Relaxed structures: Fm-3m NaCl(100) on P4/nmm Ba2OTe(001)

8 cells of NaCl(100) on 5 of Ba2OTe(001), with [010] along [120]; the film is strained by +1.5% and +1.5% in the plane and −0.4% along its normal. The learned potential PET-MAD placed the film on the substrate, for up to three pairs of terminations. DFT then relaxed up to 6 Å on each side of the interface, with the rest of the substrate held and the rest of the film rigid, and the same atoms of each slab alone.

The interface (40 Ba, 56 Cl, 56 Na, 20 O and 20 Te atoms), relaxed in r2SCAN+rVV10:
192
Lattice="5.0417 10.0835 0 -10.0835 5.0417 0 0 0 50.4" pbc="T T F"
Ba -5.038 2.524 6.983
Ba 0.003 2.524 6.983
Ba -5.038 7.565 6.983
Ba 0.003 7.565 6.983
Ba -5.038 12.607 6.983
Te -7.561 5.045 7.304
Te -2.519 5.045 7.304
Te 2.523 5.045 7.304
Te -2.519 10.087 7.304
Te 2.523 10.087 7.304
O -5.037 2.526 9.363
O 0.005 2.526 9.363
O -5.037 7.567 9.363
O 0.005 7.567 9.363
O -5.037 12.609 9.363
Ba -2.528 2.521 10.264
Ba -5.048 5.042 10.269
Ba -0.006 5.042 10.269
Ba -7.57 7.563 10.264
Ba -2.528 7.563 10.264
Ba 2.514 7.563 10.264
Ba -5.048 10.083 10.269
Ba -0.006 10.083 10.269
Ba 5.036 10.083 10.269
Ba -2.528 12.605 10.264
O -7.563 5.042 11.145
O -2.521 5.042 11.145
O 2.521 5.042 11.145
O -2.521 10.084 11.145
O 2.521 10.084 11.145
Te -5.042 2.521 13.23
Te 0 2.521 13.23
Te -5.042 7.563 13.23
Te 0 7.563 13.23
Te -5.042 12.604 13.23
Ba -7.563 5.042 13.584
Ba -2.521 5.042 13.584
Ba 2.521 5.042 13.584
Ba -2.521 10.084 13.584
Ba 2.521 10.084 13.584
Ba -5.042 2.521 16.898
Ba 0 2.521 16.898
Ba -5.042 7.563 16.898
Ba 0 7.563 16.898
Ba -5.042 12.604 16.898
Te -7.563 5.042 17.252
Te -2.521 5.042 17.252
Te 2.521 5.042 17.252
Te -2.521 10.084 17.252
Te 2.521 10.084 17.252
O -5.042 2.521 19.337
O 0 2.521 19.337
O -5.042 7.563 19.337
O 0 7.563 19.337
O -5.042 12.604 19.337
Ba -2.522 2.519 20.211
Ba -10.076 5.037 20.23
Ba -5.055 5.043 20.228
Ba -0.001 5.041 20.23
Ba -2.525 7.56 20.223
Ba 2.522 7.563 20.224
Ba -0.005 10.084 20.233
Ba -7.561 7.559 20.26
Ba -5.045 10.083 20.254
Ba -2.526 12.604 20.261
O -2.53 5.045 21.081
O 2.523 10.077 21.088
O -7.566 5.04 21.154
O 2.517 5.049 21.165
O -2.525 10.073 21.166
Te -0.038 2.55 23.195
Te -5.079 7.523 23.183
Te -0.008 7.56 23.211
Te -5.013 12.636 23.178
Te 0.032 12.574 23.195
Ba -2.541 5.033 23.486
Ba 2.494 5.074 23.549
Ba 2.532 10.089 23.492
Ba -7.565 5.04 23.568
Ba -2.506 10.044 23.552
Na -0.473 3.005 26.497
Na 0.507 12.176 26.497
Cl -3.018 4.537 26.683
Cl 0.77 5.526 26.729
Cl -8.042 6.839 26.71
Cl -0.713 9.653 26.726
Cl 3.056 10.644 26.685
Cl -2.002 13.405 26.71
Na -5.454 5.889 26.782
Na -1.688 7.063 26.798
Na 1.748 8.115 26.826
Na -4.586 14.361 26.812
Cl -4.204 8.367 26.913
Cl -5.821 11.879 26.934
Na -3.234 10.936 27.05
Na -6.791 9.308 27.052
Cl -0.596 3.129 29.467
Na -3.074 4.437 29.514
Na 0.662 5.633 29.543
Cl -5.596 5.725 29.54
Na -8.176 6.903 29.534
Cl -1.801 6.966 29.547
Na -0.616 9.555 29.541
Na 3.116 10.755 29.517
Cl 0.639 12.061 29.466
Na -1.858 13.336 29.535
Na -4.314 8.234 29.624
Cl 1.849 8.223 29.559
Na -5.716 12 29.634
Cl -4.439 14.515 29.552
Cl -6.904 9.421 29.666
Cl -3.127 10.813 29.665
Na -0.606 3.185 32.339
Cl -3.127 4.446 32.339
Na -5.648 5.706 32.339
Cl 0.654 5.706 32.339
Cl -8.169 6.966 32.339
Na -1.867 6.966 32.339
Cl -4.388 8.227 32.339
Na 1.915 8.227 32.339
Na -6.908 9.487 32.339
Cl -0.606 9.487 32.339
Na -3.127 10.748 32.339
Cl 3.175 10.748 32.339
Cl -5.648 12.008 32.339
Na 0.654 12.008 32.339
Cl -1.867 13.269 32.339
Na -4.388 14.529 32.339
Cl -0.606 3.185 35.105
Na -3.127 4.446 35.105
Cl -5.648 5.706 35.105
Na 0.654 5.706 35.105
Na -8.169 6.966 35.105
Cl -1.867 6.966 35.105
Na -4.388 8.227 35.105
Cl 1.915 8.227 35.105
Cl -6.908 9.487 35.105
Na -0.606 9.487 35.105
Cl -3.127 10.748 35.105
Na 3.175 10.748 35.105
Na -5.648 12.008 35.105
Cl 0.654 12.008 35.105
Na -1.867 13.269 35.105
Cl -4.388 14.529 35.105
Na -0.606 3.185 37.87
Cl -3.127 4.446 37.87
Na -5.648 5.706 37.87
Cl 0.654 5.706 37.87
Cl -8.169 6.966 37.87
Na -1.867 6.966 37.87
Cl -4.388 8.227 37.87
Na 1.915 8.227 37.87
Na -6.908 9.487 37.87
Cl -0.606 9.487 37.87
Na -3.127 10.748 37.87
Cl 3.175 10.748 37.87
Cl -5.648 12.008 37.87
Na 0.654 12.008 37.87
Cl -1.867 13.269 37.87
Na -4.388 14.529 37.87
Cl -0.605 3.184 40.625
Cl -5.647 5.704 40.625
Cl -1.866 6.965 40.625
Cl 1.916 8.225 40.625
Cl -6.907 9.486 40.625
Cl -3.126 10.746 40.625
Cl 0.655 12.007 40.625
Cl -4.386 14.527 40.625
Na -3.114 4.45 40.654
Na 0.667 5.711 40.654
Na -8.156 6.971 40.654
Na -4.375 8.232 40.654
Na -0.594 9.492 40.654
Na 3.188 10.752 40.654
Na -5.635 12.013 40.654
Na -1.854 13.273 40.654
Na -0.601 3.183 43.349
Na -5.643 5.704 43.349
Na -1.862 6.965 43.349
Na 1.92 8.225 43.349
Na -6.903 9.486 43.349
Na -3.122 10.746 43.349
Na 0.659 12.007 43.349
Na -4.383 14.527 43.349
Cl -3.124 4.442 43.452
Cl 0.657 5.703 43.452
Cl -8.166 6.963 43.452
Cl -4.384 8.223 43.452
Cl -0.603 9.484 43.452
Cl 3.178 10.744 43.452
Cl -5.645 12.005 43.452
Cl -1.863 13.265 43.452

The strained slab of Fm-3m NaCl(100) alone (56 Cl and 56 Na atoms), relaxed in r2SCAN+rVV10:
112
Lattice="5.0417 10.0835 0 -10.0835 5.0417 0 0 0 30.24" pbc="T T F"
Cl -3.122 4.444 6.776
Cl 0.657 5.704 6.775
Cl -8.165 6.963 6.775
Cl -4.382 8.225 6.775
Cl -0.596 9.485 6.778
Cl 3.181 10.746 6.777
Cl -5.646 12.008 6.778
Cl -1.862 13.267 6.774
Na -0.598 3.182 6.882
Na -5.64 5.705 6.88
Na -1.861 6.962 6.881
Na 1.911 8.233 6.879
Na -6.902 9.487 6.878
Na -3.12 10.745 6.881
Na 0.661 12.009 6.879
Na -4.383 14.524 6.88
Cl -0.606 3.184 9.6
Na -3.121 4.442 9.565
Cl -5.644 5.704 9.599
Na 0.659 5.704 9.56
Na -8.166 6.963 9.566
Cl -1.866 6.965 9.599
Na -4.383 8.222 9.564
Cl 1.915 8.226 9.599
Cl -6.908 9.484 9.599
Na -0.602 9.486 9.568
Cl -3.126 10.747 9.599
Na 3.176 10.744 9.567
Na -5.645 12.006 9.565
Cl 0.655 12.007 9.6
Na -1.865 13.268 9.561
Cl -4.386 14.53 9.6
Na -0.609 3.187 12.353
Cl -3.13 4.447 12.353
Na -5.65 5.707 12.353
Cl 0.652 5.707 12.353
Cl -8.171 6.968 12.353
Na -1.869 6.968 12.353
Cl -4.39 8.228 12.353
Na 1.912 8.228 12.353
Na -6.911 9.489 12.353
Cl -0.609 9.489 12.353
Na -3.13 10.749 12.353
Cl 3.173 10.749 12.353
Cl -5.65 12.009 12.353
Na 0.652 12.009 12.353
Cl -1.869 13.27 12.353
Na -4.39 14.53 12.353
Cl -0.609 3.187 15.119
Na -3.13 4.447 15.119
Cl -5.65 5.707 15.119
Na 0.652 5.707 15.119
Na -8.171 6.968 15.119
Cl -1.869 6.968 15.119
Na -4.39 8.228 15.119
Cl 1.912 8.228 15.119
Cl -6.911 9.489 15.119
Na -0.609 9.489 15.119
Cl -3.13 10.749 15.119
Na 3.173 10.749 15.119
Na -5.65 12.009 15.119
Cl 0.652 12.009 15.119
Na -1.869 13.27 15.119
Cl -4.39 14.53 15.119
Na -0.609 3.187 17.884
Cl -3.13 4.447 17.884
Na -5.65 5.707 17.884
Cl 0.652 5.707 17.884
Cl -8.171 6.968 17.884
Na -1.869 6.968 17.884
Cl -4.39 8.228 17.884
Na 1.912 8.228 17.884
Na -6.911 9.489 17.884
Cl -0.609 9.489 17.884
Na -3.13 10.749 17.884
Cl 3.173 10.749 17.884
Cl -5.65 12.009 17.884
Na 0.652 12.009 17.884
Cl -1.869 13.27 17.884
Na -4.39 14.53 17.884
Cl -0.608 3.185 20.639
Cl -5.649 5.706 20.639
Cl -1.868 6.966 20.639
Cl 1.913 8.227 20.639
Cl -6.91 9.487 20.639
Cl -3.128 10.747 20.639
Cl 0.653 12.008 20.639
Cl -4.389 14.529 20.639
Na -3.117 4.452 20.668
Na 0.664 5.712 20.668
Na -8.159 6.973 20.668
Na -4.377 8.233 20.668
Na -0.596 9.493 20.668
Na 3.185 10.754 20.668
Na -5.638 12.014 20.668
Na -1.856 13.275 20.668
Na -0.604 3.185 23.363
Na -5.645 5.706 23.363
Na -1.864 6.966 23.363
Na 1.917 8.226 23.363
Na -6.906 9.487 23.363
Na -3.125 10.747 23.363
Na 0.657 12.008 23.363
Na -4.385 14.529 23.363
Cl -3.126 4.444 23.466
Cl 0.655 5.704 23.466
Cl -8.168 6.964 23.466
Cl -4.387 8.225 23.466
Cl -0.606 9.485 23.466
Cl 3.176 10.746 23.466
Cl -5.647 12.006 23.466
Cl -1.866 13.267 23.466
